Relaxed point defects in AgZn2GaO4 (I-42m)

Each is one defect in a periodic cell, named by the atoms that it adds and removes. Nearby atoms may have rearranged, and its site needn't be the most stable one. Unless it was free, the lattice is the bulk crystal's, which may come from another functional.

One O vacancy (Ag8Ga8O31Zn16, charge +2), relaxed in r2SCAN:
63
Lattice="-9.6783 0 0 0 -9.6783 0 -4.8391 -4.8391 8.5925" pbc="T T T"
Ga -7.271 -7.277 0.033
Ag -9.69 -4.833 0.036
Ag -4.814 -4.828 0.004
Ag -4.819 -0.038 0.013
O -1.386 -8.234 1.135
O -6.244 -3.429 1.143
O -8.227 -1.384 1.137
O -6.243 -8.25 1.24
O -3.424 -6.243 1.153
O -1.384 -3.397 1.186
O -3.395 -1.386 1.192
O -8.239 -6.266 1.259
Zn -6.907 -9.907 1.884
Zn -9.911 -6.916 1.889
Zn -2.411 -9.622 2.128
Zn -2.47 -4.782 2.126
Zn -4.789 -2.471 2.122
Zn -9.625 -2.405 2.121
Zn -4.799 -7.214 2.195
Zn -7.214 -4.797 2.194
O -10.521 -10.516 3.02
O -3.827 -8.674 3.114
O -8.676 -3.82 3.108
O -5.805 -10.791 3.167
O -5.867 -5.865 3.171
O -10.789 -5.798 3.163
O -3.795 -3.791 3.18
Ag -7.398 -7.396 4.109
Ag -12.024 -12.024 4.299
Ga -4.828 -9.694 4.289
Ag -2.44 -7.279 4.306
Ga -9.692 -4.82 4.287
Ga -4.831 -4.83 4.314
Ag -7.273 -2.457 4.322
Ga -9.929 -9.928 4.606
O -5.93 -8.636 5.346
O -8.636 -5.924 5.347
O -3.814 -10.706 5.461
O -3.822 -5.859 5.471
O -10.706 -3.813 5.46
O -5.853 -3.823 5.479
O -8.647 -10.749 5.554
O -10.747 -8.644 5.555
Zn -4.838 -12.113 6.442
Zn -4.882 -7.255 6.378
Zn -7.256 -4.88 6.379
Zn -12.122 -4.833 6.436
Zn -9.707 -12.185 6.55
Zn -12.179 -9.711 6.543
Zn -7.232 -9.646 6.472
Zn -9.65 -7.222 6.471
O -8.268 -13.18 7.419
O -13.116 -13.111 7.446
O -6.227 -11.064 7.423
O -13.184 -8.273 7.414
O -8.261 -8.253 7.425
O -11.077 -6.224 7.414
O -6.242 -6.24 7.389
O -11.091 -11.09 7.464
Ga -7.287 -12.095 8.54
Ga -12.1 -7.288 8.535
Ga -7.234 -7.232 8.589
Ag -4.851 -4.86 8.585

One Zn vacancy (Ag8Ga8O32Zn15, charge -2), relaxed in r2SCAN:
63
Lattice="-9.6783 0 0 0 -9.6783 0 -4.8391 -4.8391 8.5925" pbc="T T T"
Ga -7.234 -7.255 0.015
Ga -2.441 -7.258 0.02
Ag -9.642 -9.526 0.326
Ag -9.71 -4.984 0.324
O -1.607 -8.398 1.125
O -6.176 -8.304 1.132
O -3.501 -6.208 1.133
O -8.065 -6.111 1.116
O -6.208 -3.419 1.143
O -1.423 -3.388 1.109
O -8.252 -1.446 1.111
O -3.468 -1.422 1.145
Zn -7.208 -9.723 2.099
Zn -2.475 -4.783 2.097
Zn -9.679 -2.413 2.117
Zn -4.843 -2.417 2.14
Zn -2.474 -9.719 2.184
Zn -4.843 -7.254 2.169
Zn -7.207 -4.795 2.188
O -5.831 -10.72 3.138
O -3.849 -3.789 3.136
O -10.732 -10.754 3.151
O -8.529 -8.863 3.161
O -3.865 -8.671 3.177
O -5.817 -5.84 3.178
O -10.825 -5.632 3.16
O -8.625 -3.751 3.151
Ag -11.918 -7.294 3.979
Ag -7.408 -7.236 4.051
Ga -9.671 -9.699 4.261
Ga -4.89 -9.673 4.339
Ga -9.684 -4.803 4.265
Ga -4.785 -4.843 4.337
Ag -12.122 -12.13 4.385
Ag -7.231 -12.065 4.395
O -10.713 -8.694 5.436
O -3.771 -5.904 5.448
O -8.65 -5.817 5.44
O -8.682 -10.688 5.504
O -3.866 -10.699 5.493
O -5.899 -8.62 5.46
O -10.678 -3.824 5.507
O -5.809 -3.819 5.494
Zn -9.684 -7.257 6.339
Zn -9.678 -12.097 6.442
Zn -12.117 -9.683 6.447
Zn -7.264 -9.662 6.434
Zn -4.837 -7.255 6.442
Zn -12.096 -4.859 6.432
Zn -7.241 -4.829 6.448
Zn -4.841 -12.097 6.535
O -13.09 -13.135 7.444
O -8.27 -13.091 7.378
O -11.086 -11.099 7.373
O -6.266 -11.058 7.445
O -13.16 -8.323 7.423
O -8.279 -8.223 7.378
O -11.079 -6.288 7.383
O -6.197 -6.189 7.421
Ag -9.696 -9.656 8.484
Ga -12.1 -7.317 8.54
Ga -7.257 -7.199 8.537
Ag -9.655 -4.862 8.495

One Zn vacancy (Ag8Ga8O32Zn15, charge -1, atomic moments summing to 1 μB), relaxed in r2SCAN:
63
Lattice="-9.6783 0 0 0 -9.6783 0 -4.8391 -4.8391 8.5925" pbc="T T T"
Ga -7.24 -7.273 0.007
Ga -2.44 -7.241 0.016
Ag -9.69 -9.546 0.468
Ag -9.67 -4.96 0.471
O -6.172 -8.306 1.132
O -3.51 -6.196 1.129
O -6.206 -3.42 1.129
O -1.422 -3.4 1.102
O -8.256 -1.435 1.102
O -3.471 -1.426 1.128
O -1.613 -8.353 1.179
O -8.067 -6.145 1.152
Zn -7.181 -9.74 2.102
Zn -2.499 -4.769 2.11
Zn -9.676 -2.418 2.139
Zn -4.842 -2.421 2.135
Zn -2.489 -9.75 2.177
Zn -4.839 -7.253 2.157
Zn -7.189 -4.778 2.183
O -5.827 -10.727 3.145
O -8.564 -8.875 3.122
O -10.783 -5.632 3.118
O -3.852 -3.782 3.149
O -10.74 -10.764 3.157
O -3.853 -8.673 3.184
O -5.825 -5.842 3.191
O -8.612 -3.748 3.156
Ag -2.272 -7.252 3.82
Ag -7.373 -7.292 3.89
Ga -9.692 -9.698 4.272
Ga -4.891 -9.672 4.343
Ga -9.66 -4.81 4.275
Ga -4.784 -4.842 4.347
Ag -12.125 -12.132 4.428
Ag -7.232 -12.054 4.429
O -10.751 -8.646 5.385
O -5.93 -8.585 5.418
O -8.608 -5.865 5.391
O -3.744 -5.933 5.413
O -8.692 -10.664 5.519
O -3.877 -10.688 5.506
O -10.666 -3.847 5.516
O -5.803 -3.821 5.505
Zn -9.684 -7.255 6.332
Zn -9.678 -12.099 6.445
Zn -12.115 -9.661 6.433
Zn -4.834 -7.254 6.439
Zn -12.113 -4.854 6.445
Zn -7.242 -4.848 6.433
Zn -4.84 -12.094 6.546
Zn -7.243 -9.664 6.451
O -8.247 -13.087 7.371
O -11.11 -11.105 7.361
O -8.268 -8.213 7.363
O -11.088 -6.295 7.371
O -13.133 -13.17 7.488
O -6.225 -11.02 7.496
O -13.198 -8.352 7.462
O -6.16 -6.16 7.456
Ag -9.699 -9.651 8.441
Ga -12.104 -7.317 8.532
Ga -7.25 -7.199 8.526
Ag -9.659 -4.86 8.469

One Ga vacancy (Ag8Ga7O32Zn16, charge -3), relaxed in r2SCAN:
63
Lattice="-9.6783 0 0 0 -9.6783 0 -4.8391 -4.8391 8.5925" pbc="T T T"
Ga -7.31 -7.311 0.032
Ga -2.37 -2.369 0.03
Ag -9.675 -9.682 0.186
O -1.474 -8.206 1.133
O -1.388 -3.458 1.15
O -6.224 -8.296 1.152
O -8.287 -6.225 1.158
O -3.482 -6.2 1.152
O -6.201 -3.482 1.161
O -8.21 -1.47 1.152
O -3.459 -1.396 1.157
Zn -4.867 -7.252 2.134
Zn -7.253 -4.863 2.145
Zn -2.434 -4.813 2.134
Zn -4.82 -2.43 2.146
Zn -7.304 -9.712 2.212
Zn -2.389 -9.637 2.197
Zn -9.72 -7.294 2.198
Zn -9.645 -2.382 2.207
O -10.722 -10.71 2.927
O -8.647 -8.632 2.94
O -5.831 -10.718 3.126
O -3.846 -8.624 3.128
O -10.736 -5.834 3.125
O -8.641 -3.851 3.126
O -5.873 -5.875 3.156
O -3.806 -3.807 3.159
Ag -11.926 -11.94 4.217
Ag -7.41 -7.425 4.226
Ga -4.838 -9.674 4.293
Ga -4.833 -4.851 4.287
Ga -9.69 -4.842 4.292
Ag -7.408 -11.95 4.394
Ag -11.906 -7.448 4.387
O -3.799 -5.883 5.419
O -5.866 -3.814 5.418
O -3.848 -10.722 5.458
O -5.824 -8.633 5.468
O -8.641 -5.829 5.461
O -10.729 -3.853 5.465
O -8.654 -10.709 5.631
O -10.696 -8.666 5.674
Zn -9.723 -12.054 6.379
Zn -4.864 -12.106 6.438
Zn -12.068 -9.718 6.394
Zn -7.308 -9.638 6.372
Zn -9.644 -7.293 6.391
Zn -12.112 -4.866 6.448
Zn -7.252 -4.814 6.438
Zn -4.814 -7.245 6.452
O -13.162 -13.156 7.428
O -8.291 -13.125 7.417
O -11.152 -11.15 7.448
O -6.231 -11.067 7.414
O -13.137 -8.285 7.439
O -8.206 -8.205 7.443
O -11.075 -6.221 7.437
O -6.202 -6.193 7.427
Ag -9.677 -9.678 8.399
Ga -7.311 -12.045 8.548
Ag -4.842 -9.694 8.587
Ga -12.052 -7.305 8.566
Ag -9.665 -4.839 8.582

One Ga vacancy (Ag8Ga7O32Zn16, charge -2, atomic moments summing to 0.9 μB), relaxed in r2SCAN:
63
Lattice="-9.6783 0 0 0 -9.6783 0 -4.8391 -4.8391 8.5925" pbc="T T T"
Ga -7.308 -7.308 0.033
Ag -0.007 -4.852 0.001
Ga -2.372 -2.371 0.03
Ag -9.673 -9.683 0.152
O -1.467 -8.218 1.127
O -8.216 -1.463 1.145
O -6.239 -8.298 1.172
O -8.292 -6.238 1.175
O -3.476 -6.207 1.156
O -6.206 -3.477 1.164
O -1.386 -3.442 1.172
O -3.446 -1.392 1.174
Zn -4.861 -7.252 2.138
Zn -7.254 -4.857 2.147
Zn -2.433 -4.822 2.138
Zn -4.826 -2.43 2.149
Zn -7.299 -9.722 2.195
Zn -2.394 -9.629 2.183
Zn -9.732 -7.295 2.182
Zn -9.635 -2.385 2.193
O -10.7 -10.689 2.946
O -8.667 -8.655 2.957
O -5.843 -10.72 3.136
O -3.839 -8.628 3.133
O -10.731 -5.843 3.129
O -8.639 -3.838 3.136
O -5.884 -5.886 3.166
O -3.795 -3.797 3.168
Ag -11.926 -11.936 4.204
Ag -7.415 -7.427 4.211
Ga -4.839 -9.674 4.293
Ga -4.833 -4.851 4.289
Ga -9.688 -4.843 4.291
Ag -7.402 -11.956 4.4
Ag -11.918 -7.437 4.384
O -3.831 -10.721 5.445
O -3.795 -5.886 5.418
O -8.639 -5.846 5.446
O -10.726 -3.835 5.449
O -5.869 -3.812 5.417
O -5.844 -8.635 5.454
O -8.661 -10.701 5.614
O -10.698 -8.662 5.661
Zn -9.719 -12.053 6.393
Zn -4.856 -12.104 6.431
Zn -12.068 -9.715 6.407
Zn -7.307 -9.643 6.391
Zn -9.646 -7.289 6.404
Zn -4.821 -7.249 6.444
Zn -12.108 -4.858 6.44
Zn -7.253 -4.823 6.434
O -13.155 -13.149 7.422
O -8.291 -13.125 7.412
O -6.232 -11.067 7.411
O -13.136 -8.288 7.434
O -8.212 -8.21 7.448
O -11.07 -6.221 7.432
O -6.207 -6.201 7.423
O -11.146 -11.145 7.453
Ag -9.675 -9.68 8.415
Ga -7.308 -12.049 8.547
Ag -9.667 -14.512 8.588
Ga -12.053 -7.304 8.562

One interstitial O atom (Ag8Ga8O33Zn16, charge -2), relaxed in r2SCAN:
65
Lattice="-9.6783 0 0 0 -9.6783 0 -4.8391 -4.8391 8.5925" pbc="T T T"
Ga -7.263 -7.288 0.04
Ga -2.422 -7.294 0.01
Ag -0.07 -4.927 0.039
Ga -7.283 -2.448 0.026
Ag -4.895 -0.082 0.006
O -3.72 -3.734 0.805
O -1.268 -8.238 1.123
O -1.181 -3.313 1.093
O -3.307 -1.206 1.097
O -6.224 -8.274 1.203
O -8.245 -6.245 1.204
O -8.211 -1.296 1.154
O -3.398 -6.405 1.256
O -6.384 -3.429 1.264
Zn -2.524 -4.718 2.018
Zn -4.702 -2.538 2.027
Zn -2.331 -9.588 2.102
Zn -9.579 -2.346 2.123
Zn -7.205 -9.671 2.22
Zn -4.823 -7.283 2.204
Zn -9.66 -7.221 2.2
Zn -7.271 -4.841 2.218
O -5.719 -10.735 3.03
O -10.721 -5.73 3.019
O -10.593 -10.595 3.086
O -3.731 -8.651 3.185
O -8.593 -8.599 3.199
O -5.845 -5.863 3.173
O -8.64 -3.749 3.198
O -3.771 -3.789 3.429
Ag -11.953 -2.323 4.074
Ag -12.011 -7.136 4.229
Ag -7.113 -12.04 4.252
Ga -4.729 -9.766 4.258
Ga -9.631 -9.639 4.328
Ga -9.752 -4.759 4.262
Ga -4.854 -4.875 4.393
Ag -7.18 -7.204 4.491
O -8.676 -10.776 5.427
O -5.77 -8.79 5.417
O -10.764 -8.688 5.433
O -8.772 -5.801 5.416
O -3.779 -10.793 5.471
O -3.855 -5.945 5.53
O -5.915 -3.878 5.537
O -10.774 -3.817 5.486
Zn -9.675 -12.159 6.437
Zn -4.841 -12.152 6.439
Zn -12.146 -9.684 6.446
Zn -7.245 -9.746 6.4
Zn -9.733 -7.267 6.414
Zn -4.908 -7.349 6.48
Zn -12.145 -4.868 6.451
Zn -7.33 -4.926 6.47
O -8.086 -8.104 6.905
O -8.292 -13.149 7.436
O -11.128 -11.142 7.386
O -6.263 -11.137 7.389
O -11.127 -6.287 7.404
O -6.266 -6.276 7.424
O -13.118 -13.131 7.463
O -13.141 -8.313 7.454
Ag -9.811 -9.824 8.366
Ag -4.882 -4.941 8.508
Ga -7.362 -7.379 8.566

One interstitial O atom (Ag8Ga8O33Zn16, charge -1, atomic moments summing to 0.9 μB), relaxed in r2SCAN:
65
Lattice="-9.6783 0 0 0 -9.6783 0 -4.8391 -4.8391 8.5925" pbc="T T T"
Ga -7.246 -7.271 0.023
Ag -0.074 -4.912 0.04
Ga -2.516 -2.53 0.013
Ag -4.88 -0.111 0.007
O -3.707 -3.723 0.929
O -1.307 -8.228 1.124
O -3.476 -6.343 1.139
O -6.33 -3.503 1.145
O -1.203 -3.333 1.128
O -8.206 -1.327 1.136
O -3.319 -1.225 1.137
O -6.21 -8.272 1.175
O -8.245 -6.245 1.185
Zn -2.332 -9.592 2.121
Zn -2.487 -4.732 2.103
Zn -4.72 -2.51 2.11
Zn -9.577 -2.352 2.127
Zn -7.209 -9.662 2.17
Zn -4.821 -7.283 2.193
Zn -9.651 -7.236 2.17
Zn -7.27 -4.846 2.202
O -5.752 -10.732 3.036
O -10.72 -5.768 3.033
O -10.584 -10.597 3.076
O -5.823 -5.843 3.143
O -8.589 -8.608 3.172
O -3.745 -8.638 3.171
O -8.626 -3.766 3.177
O -3.755 -3.772 3.474
Ag -11.934 -11.974 4.115
Ga -4.753 -9.744 4.249
Ag -7.115 -12.064 4.275
Ga -9.62 -9.64 4.316
Ag -12.029 -7.147 4.278
Ga -9.735 -4.775 4.252
Ga -4.858 -4.877 4.4
Ag -7.185 -7.208 4.451
O -8.673 -10.768 5.431
O -5.807 -8.758 5.397
O -10.745 -8.696 5.438
O -8.738 -5.829 5.393
O -3.801 -10.771 5.461
O -3.864 -5.941 5.543
O -10.75 -3.826 5.475
O -5.915 -3.884 5.55
Zn -9.683 -12.152 6.425
Zn -4.839 -12.146 6.436
Zn -12.144 -9.696 6.423
Zn -7.232 -9.743 6.371
Zn -9.736 -7.241 6.372
Zn -12.141 -4.854 6.436
Zn -4.901 -7.352 6.479
Zn -7.333 -4.918 6.476
O -8.212 -8.223 7.069
O -8.307 -13.154 7.425
O -11.06 -11.07 7.436
O -6.259 -11.127 7.379
O -13.142 -8.327 7.432
O -11.126 -6.278 7.383
O -6.305 -6.32 7.41
O -13.104 -13.115 7.451
Ag -9.73 -9.749 8.453
Ag -4.901 -4.933 8.497
Ga -7.266 -12.134 8.57
Ga -12.123 -7.289 8.58

One interstitial Ag atom (Ag9Ga8O32Zn16, charge +1), loosely relaxed in r2SCAN:
65
Lattice="-9.6783 0 0 0 -9.6783 0 -4.8391 -4.8391 8.5925" pbc="T T T"
Ag -9.57 -9.63 0.029
Ga -2.274 -7.371 0.023
Ag -3.509 -4.81 0.025
Ag -0.065 -4.821 0.034
Ga -7.363 -2.311 0.026
Ga -2.266 -2.274 0.016
O -6.279 -8.297 1.11
O -8.308 -6.28 1.133
O -1.298 -8.332 1.242
O -1.323 -3.339 1.23
O -3.35 -1.347 1.181
O -3.278 -6.392 1.293
O -6.323 -3.277 1.274
O -8.324 -1.358 1.262
Zn -4.872 -7.288 2.062
Zn -4.775 -2.361 2.108
Zn -2.353 -9.671 2.235
Zn -7.267 -9.642 2.186
Zn -9.621 -7.285 2.226
Zn -7.362 -4.876 2.233
Zn -2.247 -4.785 2.313
Zn -9.654 -2.364 2.302
O -5.842 -5.85 3.013
O -3.804 -3.82 3.036
O -5.839 -10.682 3.078
O -3.823 -8.632 3.06
O -8.609 -8.647 3.246
O -10.629 -5.885 3.221
O -8.648 -3.814 3.206
O -10.686 -10.668 3.282
Ga -4.823 -9.655 4.209
Ga -4.824 -4.849 4.189
Ag -7.254 -11.992 4.319
Ag -12.061 -7.38 4.301
Ag -7.208 -7.14 4.316
Ag -12.081 -2.535 4.308
Ga -9.64 -9.646 4.41
Ga -9.629 -4.848 4.38
O -3.787 -5.858 5.337
O -5.854 -3.833 5.337
O -3.824 -10.696 5.364
O -5.797 -8.628 5.397
O -8.63 -5.856 5.543
O -10.642 -3.824 5.517
O -8.621 -10.666 5.573
O -10.659 -8.639 5.584
Zn -4.823 -12.128 6.309
Zn -7.078 -9.719 6.33
Zn -12.228 -9.597 6.309
Zn -4.814 -7.2 6.371
Zn -12.111 -4.849 6.364
Zn -7.187 -4.818 6.415
Zn -9.592 -12.134 6.492
Zn -9.694 -7.192 6.533
O -13.155 -13.147 7.312
O -11.169 -11.221 7.265
O -8.114 -8.085 7.333
O -6.153 -11.158 7.405
O -13.17 -8.225 7.441
O -11.142 -6.2 7.445
O -6.116 -6.146 7.408
O -8.2 -13.144 7.46
Ga -12.182 -12.182 8.534
Ag -10.872 -9.659 8.555
Ag -9.651 -4.873 8.589

One interstitial Zn atom (Ag8Ga8O32Zn17, charge +2), relaxed in r2SCAN:
65
Lattice="-9.6783 0 0 0 -9.6783 0 -4.8391 -4.8391 8.5925" pbc="T T T"
Ga -7.271 -7.286 0.026
Ga -2.46 -7.219 0.003
Ga -7.214 -2.466 0.008
Ga -2.389 -2.404 0.026
Ag -9.665 -9.69 0.142
O -6.243 -8.299 1.18
O -1.444 -8.232 1.165
O -8.275 -6.258 1.187
O -6.204 -3.479 1.246
O -1.378 -3.435 1.179
O -8.22 -1.456 1.178
O -3.421 -1.403 1.185
O -3.466 -6.217 1.252
Zn -4.839 -4.851 1.468
Zn -7.284 -9.688 2.148
Zn -2.378 -9.679 2.133
Zn -9.678 -7.296 2.135
Zn -9.665 -2.393 2.148
Zn -4.831 -7.462 2.218
Zn -7.446 -4.836 2.222
Zn -2.222 -4.846 2.213
Zn -4.842 -2.235 2.217
O -5.798 -5.809 3.018
O -3.871 -3.88 3.014
O -10.696 -10.702 3.132
O -8.655 -8.659 3.132
O -5.909 -10.656 3.193
O -3.764 -8.73 3.181
O -10.629 -5.908 3.179
O -8.7 -3.765 3.196
Ga -9.684 -9.673 4.279
Ga -4.835 -9.688 4.34
Ag -12.097 -7.255 4.339
Ag -7.226 -7.246 4.257
Ga -9.67 -4.841 4.341
Ga -4.832 -4.845 4.341
Ag -2.432 -2.451 4.259
Ag -7.257 -12.094 4.432
O -3.848 -10.766 5.462
O -8.686 -10.671 5.492
O -10.685 -8.672 5.485
O -5.812 -8.601 5.462
O -3.816 -5.857 5.476
O -8.59 -5.829 5.46
O -10.756 -3.866 5.464
O -5.841 -3.832 5.478
Zn -9.685 -12.197 6.38
Zn -12.192 -9.682 6.381
Zn -7.161 -9.67 6.378
Zn -9.671 -7.166 6.379
Zn -4.847 -12.125 6.511
Zn -4.818 -7.231 6.505
Zn -12.12 -4.86 6.512
Zn -7.225 -4.83 6.503
O -8.286 -13.097 7.431
O -11.129 -11.135 7.39
O -6.26 -11.066 7.434
O -13.095 -8.29 7.439
O -8.219 -8.226 7.391
O -11.06 -6.263 7.442
O -13.134 -13.141 7.472
O -6.213 -6.221 7.469
Ag -9.677 -9.678 7.646
Ag -14.503 -9.695 8.591
Ag -9.659 -4.847 8.591

One interstitial Ga atom (Ag8Ga9O32Zn16, charge +3), loosely relaxed in r2SCAN:
65
Lattice="-9.6783 0 0 0 -9.6783 0 -4.8391 -4.8391 8.5925" pbc="T T T"
Ga -7.295 -7.311 0.032
Ga -2.458 -7.221 -0.001
Ga -7.217 -2.461 -0.001
Ga -2.367 -2.381 0.025
Ag -9.666 -9.689 0.159
O -6.268 -8.33 1.181
O -1.456 -8.221 1.176
O -8.298 -6.277 1.185
O -6.176 -3.499 1.243
O -1.35 -3.41 1.172
O -8.212 -1.466 1.185
O -3.399 -1.378 1.18
O -3.488 -6.191 1.257
Ga -4.832 -4.847 1.468
Zn -7.309 -9.701 2.179
Zn -2.359 -9.675 2.155
Zn -4.83 -7.544 2.188
Zn -9.679 -7.32 2.157
Zn -7.523 -4.824 2.187
Zn -2.135 -4.844 2.184
Zn -9.66 -2.369 2.171
Zn -4.841 -2.156 2.193
O -5.768 -5.78 2.875
O -3.895 -3.908 2.874
O -10.698 -10.702 3.172
O -5.923 -10.66 3.217
O -8.654 -8.658 3.176
O -3.757 -8.737 3.199
O -10.619 -5.916 3.194
O -8.698 -3.748 3.216
Ga -9.687 -9.672 4.318
Ag -7.198 -7.214 4.254
Ga -4.824 -4.852 4.292
Ag -2.46 -2.473 4.26
Ga -4.838 -9.689 4.353
Ag -12.048 -7.302 4.354
Ga -9.667 -4.837 4.352
Ag -7.3 -12.053 4.49
O -3.812 -5.866 5.414
O -5.839 -3.836 5.411
O -3.845 -10.778 5.459
O -5.82 -8.587 5.455
O -8.579 -5.834 5.455
O -10.772 -3.862 5.456
O -8.708 -10.654 5.564
O -10.668 -8.69 5.557
Zn -9.703 -12.217 6.397
Zn -12.208 -9.693 6.396
Zn -7.143 -9.66 6.395
Zn -9.664 -7.148 6.393
Zn -4.86 -12.142 6.493
Zn -4.811 -7.218 6.489
Zn -12.138 -4.871 6.494
Zn -7.215 -4.819 6.487
O -8.284 -13.1 7.432
O -11.118 -11.123 7.442
O -6.255 -11.072 7.436
O -13.1 -8.285 7.437
O -8.232 -8.238 7.437
O -11.067 -6.255 7.44
O -6.207 -6.21 7.45
O -13.142 -13.148 7.453
Ag -9.674 -9.683 7.657
Ag -14.5 -9.694 8.583
Ag -9.661 -4.848 8.585

O in place of one Ag atom (Ag7Ga8O33Zn16, charge -1), loosely relaxed in r2SCAN:
64
Lattice="-9.6783 0 0 0 -9.6783 0 -4.8391 -4.8391 8.5925" pbc="T T T"
O -0.666 -8.254 0.472
O -8.156 -6.191 1.11
O -3.397 -6.243 1.113
O -1.396 -3.461 1.144
O -6.222 -3.44 1.129
O -3.499 -1.504 1.146
O -8.274 -1.402 1.101
O -6.207 -8.281 1.153
O -1.778 -8.311 1.589
Zn -9.634 -2.417 2.045
Zn -7.275 -9.711 2.052
Zn -4.771 -7.295 2.121
Zn -9.533 -7.248 2.079
Zn -2.388 -4.865 2.129
Zn -7.191 -4.833 2.141
Zn -4.875 -2.467 2.183
Zn -2.537 -9.956 2.294
O -5.873 -10.697 3.124
O -8.65 -8.697 3.089
O -10.611 -5.877 3.06
O -5.799 -5.883 3.107
O -3.797 -3.859 3.124
O -8.63 -3.829 3.078
O -10.681 -10.824 3.162
O -3.845 -8.718 3.17
Ga -9.679 -9.71 4.243
Ag -7.266 -7.261 4.232
Ag -2.4 -7.22 4.234
Ga -4.896 -9.687 4.34
Ga -4.808 -4.875 4.304
Ga -9.629 -4.848 4.257
Ag -7.233 -2.47 4.302
Ag -12.155 -12.133 4.405
O -8.651 -10.706 5.418
O -10.694 -8.683 5.404
O -10.656 -3.861 5.439
O -3.866 -10.704 5.499
O -5.87 -8.616 5.477
O -8.621 -5.851 5.451
O -3.796 -5.894 5.463
O -5.83 -3.852 5.456
Zn -9.626 -12.129 6.408
Zn -12.083 -9.696 6.417
Zn -7.293 -9.649 6.4
Zn -9.673 -7.27 6.381
Zn -4.84 -12.161 6.533
Zn -4.839 -7.228 6.519
Zn -7.188 -4.878 6.499
Zn -12.1 -4.848 6.464
O -6.28 -11.035 7.338
O -13.065 -13.127 7.396
O -8.232 -13.133 7.425
O -11.033 -11.101 7.363
O -13.093 -8.304 7.403
O -8.297 -8.271 7.396
O -11.058 -6.269 7.382
O -6.213 -6.242 7.474
Ga -12.052 -12.121 8.54
Ga -7.178 -12.118 8.56
Ag -9.667 -9.708 8.578
Ag -4.838 -9.738 8.565
Ga -12.098 -7.256 8.561
Ga -7.247 -7.279 8.564
Ag -9.657 -4.859 8.554

O in place of one Zn atom (Ag8Ga8O33Zn15, charge +2), loosely relaxed in r2SCAN:
64
Lattice="-9.6783 0 0 0 -9.6783 0 -4.8391 -4.8391 8.5925" pbc="T T T"
Ga -7.245 -7.303 0.051
Ag -9.734 -9.598 0.238
Ag -9.534 -4.963 0.495
O -6.126 -8.36 1.111
O -6.206 -3.443 1.058
O -1.337 -3.408 1.058
O -8.265 -1.431 1.111
O -3.464 -1.433 1.055
O -1.684 -8.407 1.241
O -3.43 -6.159 1.179
O -8.081 -6.273 1.344
Zn -7.166 -9.803 2.084
Zn -4.807 -7.264 2.066
Zn -2.493 -4.621 2.076
Zn -4.872 -2.416 2.069
Zn -7.186 -4.706 2.157
Zn -9.647 -2.402 2.165
Zn -2.558 -9.966 2.31
O -10.786 -7.827 2.429
O -5.787 -10.726 3.131
O -3.869 -3.712 3.14
O -10.704 -10.772 3.194
O -8.433 -8.889 3.237
O -3.745 -8.623 3.211
O -5.824 -5.848 3.155
O -8.627 -3.78 3.168
O -11.047 -5.411 3.449
Ag -7.332 -7.253 3.573
Ag -2.41 -7.074 3.816
Ga -9.702 -9.657 4.305
Ga -4.872 -9.657 4.314
Ga -4.771 -4.819 4.3
Ga -9.622 -4.764 4.389
Ag -12.084 -12.206 4.547
Ag -7.221 -12.05 4.485
O -5.96 -8.51 5.281
O -3.668 -6.008 5.27
O -8.538 -5.925 5.347
O -10.767 -8.606 5.39
O -8.672 -10.66 5.532
O -3.845 -10.668 5.466
O -5.766 -3.839 5.497
O -10.565 -3.799 5.673
Zn -9.66 -7.264 6.332
Zn -12.104 -9.638 6.426
Zn -7.198 -9.623 6.381
Zn -4.827 -7.284 6.382
Zn -7.212 -4.866 6.402
Zn -12.103 -4.835 6.425
Zn -4.802 -12.076 6.499
Zn -9.637 -12.014 6.556
O -8.154 -13.081 7.449
O -8.232 -8.232 7.353
O -11.104 -6.285 7.353
O -6.11 -6.172 7.417
O -13.136 -13.17 7.494
O -11.146 -11.062 7.456
O -6.123 -10.949 7.513
O -13.239 -8.366 7.469
Ag -9.628 -4.887 8.295
Ag -9.648 -9.642 8.365
Ga -12.132 -7.299 8.511
Ga -7.198 -7.218 8.49
Ga -7.249 -11.942 8.573

O in place of one Zn atom (Ag8Ga8O33Zn15, charge -2), relaxed in r2SCAN:
64
Lattice="-9.6783 0 0 0 -9.6783 0 -4.8391 -4.8391 8.5925" pbc="T T T"
Ga -7.229 -7.242 0.048
Ag -4.764 -4.907 0.007
Ag -9.666 -5.238 0.106
O -1.813 -8.804 0.179
Ag -9.553 -9.608 0.484
O -6.094 -8.312 1.071
O -1.304 -3.502 1.105
O -3.387 -1.448 1.127
O -3.336 -6.291 1.241
O -8.066 -6.124 1.192
O -6.174 -3.451 1.156
O -8.166 -1.464 1.173
Zn -2.334 -9.647 1.974
Zn -7.035 -9.764 2.093
Zn -2.354 -4.782 2.146
Zn -4.758 -2.457 2.108
Zn -4.873 -7.24 2.167
Zn -7.189 -4.802 2.236
Zn -9.59 -2.499 2.154
O -10.924 -8.225 2.845
O -10.644 -10.814 3.034
O -5.721 -10.782 3.149
O -8.295 -8.822 3.111
O -3.81 -3.839 3.138
O -3.828 -8.6 3.212
O -5.832 -5.882 3.223
O -8.594 -3.806 3.246
O -10.887 -5.602 3.468
Ga -9.789 -9.417 3.997
Ag -2.41 -7.174 3.989
Ag -2.435 -11.986 4.237
Ag -7.67 -7.141 4.245
Ga -4.845 -9.677 4.334
Ga -4.794 -4.849 4.337
Ag -7.231 -12.001 4.531
Ga -9.637 -4.727 4.475
O -8.787 -10.509 5.278
O -3.655 -5.992 5.324
O -5.887 -8.586 5.377
O -3.834 -10.675 5.516
O -10.725 -8.587 5.477
O -5.759 -3.838 5.542
O -10.775 -3.709 5.523
O -8.593 -5.7 5.665
Zn -9.837 -11.818 6.247
Zn -7.367 -9.559 6.237
Zn -12.094 -9.617 6.439
Zn -9.646 -7.25 6.427
Zn -4.804 -7.314 6.423
Zn -4.815 -12.066 6.55
Zn -12.086 -4.817 6.477
Zn -7.144 -4.707 6.782
O -8.485 -12.833 7.163
O -6.343 -10.947 7.296
O -11.131 -10.99 7.449
O -6.109 -6.303 7.41
O -11.069 -6.237 7.422
O -13.102 -13.13 7.488
O -13.151 -8.309 7.468
O -8.275 -8.262 7.453
Ga -7.388 -12.011 8.411
Ag -9.479 -4.813 8.414
Ga -12.052 -7.319 8.559
Ga -7.151 -7.279 8.559
